Relaxed surfaces of AgTlCd2Se4 (I-42m)

Miller indices refer to the conventional cell with roughly a = 6.1 Å, c = 12.3 Å. A slab's termination, or an adsorbate's site, needn't be the most stable one. Unless it was free, the lattice is the bulk crystal's, which may come from another functional.

A (110) slab (3 Ag, 6 Cd, 12 Se and 3 Tl atoms), relaxed in r2SCAN with the first 8 atoms held:
24
Lattice="7.5045 0 0 -2.4333 7.0991 0 0 0 25.3284" pbc="T T F"
Tl 0 0 11.562
Se 0.033 2.685 11.562
Ag 2.536 3.55 11.562
Se 2.542 6.197 11.562
Cd 3.752 0 13.743
Se 3.783 2.658 13.72
Cd -1.217 3.55 13.743
Se -1.186 6.208 13.766
Se -0.067 2.7 7.047
Se 2.496 6.288 7.047
Tl 2.192 3.795 7.721
Ag 7.13 0.268 7.811
Cd -1.169 3.498 9.306
Cd 1.383 7.071 9.306
Se 3.825 2.629 9.437
Se -1.133 6.17 9.406
Se 0.023 2.532 15.875
Tl 2.499 3.576 15.924
Se 2.683 6.256 15.875
Ag -2.155 6.9 16.184
Cd 3.348 0.142 17.529
Cd 6.023 3.886 17.529
Se 3.734 2.694 18.119
Se -1.204 6.221 18.508

A (102) slab (5 Ag, 10 Cd, 20 Se and 5 Tl atoms), relaxed in r2SCAN:
40
Lattice="6.169 0 0 0 17.3605 0 0 0 23.1122" pbc="T T F"
Se 4.699 2.095 6.912
Se 4.513 15.216 6.947
Se 4.605 10.687 7.048
Se 4.642 6.4 7.219
Ag 5.629 13.02 7.615
Cd 5.844 17.233 7.736
Tl 5.88 4.165 7.883
Cd 5.876 8.619 7.898
Ag 3.444 2.037 9.215
Se 1.577 13.009 9.2
Cd 3.246 15.112 9.209
Tl 3.193 10.887 9.26
Cd 3.132 6.408 9.425
Se 1.703 17.339 9.37
Se 1.693 8.613 9.528
Se 1.717 4.148 9.568
Cd 0.104 12.992 11.375
Se 4.706 10.829 11.525
Se 4.678 15.12 11.525
Se 4.678 2.063 11.587
Se 4.706 6.354 11.587
Ag 6.112 8.592 11.556
Tl 0.156 17.272 11.556
Cd 0.104 4.192 11.737
Se 1.717 13.036 13.544
Se 1.693 8.57 13.584
Cd 3.132 10.775 13.687
Se 1.703 17.206 13.742
Cd 3.246 2.072 13.903
Se 1.577 4.175 13.912
Tl 3.193 6.296 13.852
Ag 3.444 15.147 13.897
Cd 5.876 8.564 15.214
Tl 5.88 13.018 15.229
Cd 5.844 17.312 15.376
Ag 5.629 4.163 15.497
Se 4.642 10.784 15.893
Se 4.605 6.497 16.065
Se 4.513 1.968 16.165
Se 4.699 15.088 16.2

A (001) slab (3 Ag, 6 Cd, 12 Se and 3 Tl atoms), relaxed in r2SCAN with the first 12 atoms held:
24
Lattice="6.169 0 0 0 6.169 0 0 0 31.1862" pbc="T T F"
Se 4.611 1.558 11.773
Se 1.558 4.611 11.773
Tl 0 0 13.307
Ag 3.085 3.085 13.307
Se 1.558 1.558 14.84
Se 4.611 4.611 14.84
Cd 3.085 0 16.36
Cd 0 3.085 16.36
Se 4.643 1.526 17.88
Se 1.526 4.643 17.88
Ag 0 0 19.413
Tl 3.085 3.085 19.413
Tl 3.085 3.085 6.536
Ag 0 0 8.455
Se 1.724 1.724 8.706
Se 4.445 4.445 8.706
Cd 3.085 0 10.242
Cd 0 3.085 10.242
Se 1.469 1.469 20.93
Se 4.7 4.7 20.93
Cd 3.085 0 22.491
Cd 0 3.085 22.491
Se 3.94 2.229 23.927
Se 2.229 3.94 23.927
